Relaxed structures: Pnma SnS(100) on F-43m LiZnP(110)

4 cells of SnS(100) on 3 of LiZnP(110), with [010] along [1-10]; the film is strained by +1.5% and −3.6% in the plane and +1.1% along its normal. The learned potential PET-MAD placed the film on the substrate, for up to three pairs of terminations. DFT then relaxed up to 6 Å on each side of the interface, with the rest of the substrate held and the rest of the film rigid, and the same atoms of each slab alone.

The interface (33 Li, 33 P, 32 S, 32 Sn and 33 Zn atoms), relaxed in r2SCAN+rVV10:
163
Lattice="4.023 0 0 0 17.0683 0 0 0 57.6" pbc="T T F"
Li 0.002 5.625 7.29
Li 0.002 11.315 7.29
Li 0.002 17.004 7.29
P 2.013 1.413 7.481
P 2.013 7.103 7.481
P 2.013 12.792 7.481
Zn 0 2.505 7.923
Zn 0 8.194 7.923
Zn 0 13.884 7.923
Zn 2.013 0.046 9.477
P 0.001 4.305 9.476
Zn 2.013 5.736 9.477
P 0.001 9.994 9.476
Zn 2.013 11.425 9.477
P 0.001 15.683 9.476
Li 2.012 2.892 9.579
Li 2.012 8.582 9.579
Li 2.012 14.271 9.579
P 2.012 1.417 11.533
Zn 0 2.832 11.527
Li 0.002 5.682 11.517
P 2.012 7.106 11.533
Zn 0 8.521 11.527
Li 0.002 11.372 11.517
P 2.012 12.796 11.533
Zn 0 14.21 11.527
Li 0.002 17.061 11.517
Zn 2.011 0 13.522
Li 2.011 2.845 13.522
P 0 4.267 13.522
Zn 2.011 5.689 13.522
Li 2.011 8.534 13.522
P 0 9.957 13.522
Zn 2.011 11.379 13.522
Li 2.011 14.224 13.522
P 0 15.646 13.522
Li 0 0 15.533
P 2.011 1.422 15.533
Zn 0 2.845 15.533
Li 0 5.689 15.533
P 2.011 7.112 15.533
Zn 0 8.534 15.533
Li 0 11.379 15.533
P 2.011 12.801 15.533
Zn 0 14.224 15.533
Zn 2.011 0 17.545
Li 2.011 2.845 17.545
P 0 4.267 17.545
Zn 2.011 5.689 17.545
Li 2.011 8.534 17.545
P 0 9.957 17.545
Zn 2.011 11.379 17.545
Li 2.011 14.224 17.545
P 0 15.646 17.545
Li 0 0 19.557
P 2.011 1.422 19.557
Zn 0 2.845 19.557
Li 0 5.689 19.557
P 2.011 7.112 19.557
Zn 0 8.534 19.557
Li 0 11.379 19.557
P 2.011 12.801 19.557
Zn 0 14.224 19.557
Zn 2.011 0 21.568
Li 2.011 2.845 21.568
P 0 4.267 21.568
Zn 2.011 5.689 21.568
Li 2.011 8.534 21.568
P 0 9.957 21.568
Zn 2.011 11.379 21.568
Li 2.011 14.224 21.568
P 0 15.646 21.568
Li 4.022 0.001 23.566
P 2.011 1.421 23.568
Zn 4.022 2.834 23.564
Li 4.022 5.691 23.564
P 2.011 7.121 23.568
Zn 4.022 8.537 23.59
Li 4.022 11.353 23.603
P 2.011 12.784 23.569
Zn 4.022 14.205 23.557
Li 2.01 8.577 25.522
Li 2.01 14.283 25.487
Zn 2.01 0.015 25.609
Li 2.01 2.85 25.569
P 4.021 4.271 25.552
Zn 2.01 5.676 25.566
Zn 2.01 11.381 25.645
P 4.021 15.699 25.593
P 4.021 9.991 25.674
Zn 4.021 13.904 27.102
Zn 4.021 8.251 27.269
Zn 4.02 2.748 27.486
P 2.008 1.418 27.554
Li 4.02 5.527 27.643
P 2.009 7.085 27.576
P 2.01 12.827 27.552
Li 4.02 16.949 27.971
Li 4.022 11.494 28.437
S 4.018 4.106 29.537
Sn 2.007 5.824 30.14
Sn 2.006 1.596 30.284
Sn 2.005 14.218 30.307
Sn 2.004 9.825 30.498
S 4.017 16.848 30.525
S 4.016 12.492 30.733
S 4.015 8.142 30.833
S 2.002 10.379 33.001
S 2.004 14.648 32.963
S 2.001 5.933 33.216
Sn 4.015 16.369 33.188
S 2.002 1.782 33.261
Sn 4.014 12.1 33.333
Sn 4.013 7.587 33.492
Sn 4.013 3.32 33.873
Sn 2.004 0.31 36.09
Sn 2.004 4.577 36.09
Sn 2.004 8.844 36.09
Sn 2.004 13.111 36.09
S 4.011 2.013 36.44
S 4.011 6.28 36.44
S 4.011 10.547 36.44
S 4.011 14.814 36.44
S 2 4.146 38.683
S 2 8.413 38.683
S 2 12.681 38.683
S 2 16.948 38.683
Sn 4.011 2.442 39.033
Sn 4.011 6.709 39.033
Sn 4.011 10.976 39.033
Sn 4.011 15.243 39.033
Sn 1.995 1.469 41.729
Sn 1.995 5.736 41.729
Sn 1.995 10.003 41.729
Sn 1.995 14.27 41.729
S 4.012 4.035 42.086
S 4.012 8.302 42.086
S 4.012 12.569 42.086
S 4.012 16.836 42.086
S 2 1.901 44.318
S 2 6.168 44.318
S 2 10.435 44.318
S 2 14.702 44.318
Sn 4.011 3.603 44.677
Sn 4.011 7.87 44.677
Sn 4.011 12.137 44.677
Sn 4.011 16.404 44.677
Sn 1.997 0.222 47.423
Sn 1.997 4.489 47.423
Sn 1.997 8.756 47.423
Sn 1.997 13.023 47.423
S 4.009 1.948 47.761
S 4.009 6.215 47.761
S 4.009 10.482 47.761
S 4.009 14.749 47.761
S 2 4.073 49.977
S 2 8.34 49.977
S 2 12.607 49.977
S 2 16.874 49.977
Sn 4.011 2.326 50.329
Sn 4.011 6.593 50.329
Sn 4.011 10.86 50.329
Sn 4.011 15.127 50.329

The strained slab of Pnma SnS(100) alone (32 S and 32 Sn atoms), relaxed in r2SCAN+rVV10:
64
Lattice="4.023 0 0 0 17.0683 0 0 0 33.6" pbc="T T F"
Sn 2.001 1.573 6.865
Sn 2.002 5.839 6.864
Sn 2.003 10.105 6.865
Sn 2.002 14.374 6.865
S 4.014 4.099 7.227
S 4.014 8.365 7.228
S 4.013 12.633 7.228
S 4.013 16.901 7.228
S 2.003 1.958 9.422
S 2.003 6.225 9.421
S 2.003 10.493 9.421
S 2.003 14.76 9.422
Sn 4.015 3.692 9.789
Sn 4.015 7.958 9.79
Sn 4.015 12.227 9.789
Sn 4.015 16.494 9.79
Sn 2.01 0.315 12.51
Sn 2.01 4.582 12.51
Sn 2.01 8.849 12.51
Sn 2.01 13.116 12.51
S 4.017 2.017 12.861
S 4.017 6.284 12.861
S 4.017 10.552 12.861
S 4.017 14.819 12.861
S 2.006 4.151 15.104
S 2.006 8.418 15.104
S 2.006 12.685 15.104
S 2.006 16.952 15.104
Sn 4.017 2.447 15.453
Sn 4.017 6.714 15.453
Sn 4.017 10.981 15.453
Sn 4.017 15.248 15.453
Sn 2.001 1.474 18.149
Sn 2.001 5.74 18.149
Sn 2.001 10.008 18.149
Sn 2.001 14.275 18.149
S 4.018 4.04 18.507
S 4.018 8.307 18.507
S 4.018 12.574 18.507
S 4.018 16.841 18.507
S 2.006 1.905 20.739
S 2.006 6.173 20.739
S 2.006 10.44 20.739
S 2.006 14.707 20.739
Sn 4.017 3.607 21.098
Sn 4.017 7.874 21.098
Sn 4.017 12.141 21.098
Sn 4.017 16.408 21.098
Sn 2.003 0.226 23.843
Sn 2.003 4.493 23.843
Sn 2.003 8.76 23.843
Sn 2.003 13.027 23.843
S 4.015 1.953 24.182
S 4.015 6.22 24.182
S 4.015 10.487 24.182
S 4.015 14.754 24.182
S 2.006 4.078 26.397
S 2.006 8.345 26.397
S 2.006 12.612 26.397
S 2.006 16.879 26.397
Sn 4.017 2.331 26.749
Sn 4.017 6.598 26.749
Sn 4.017 10.865 26.749
Sn 4.017 15.132 26.749
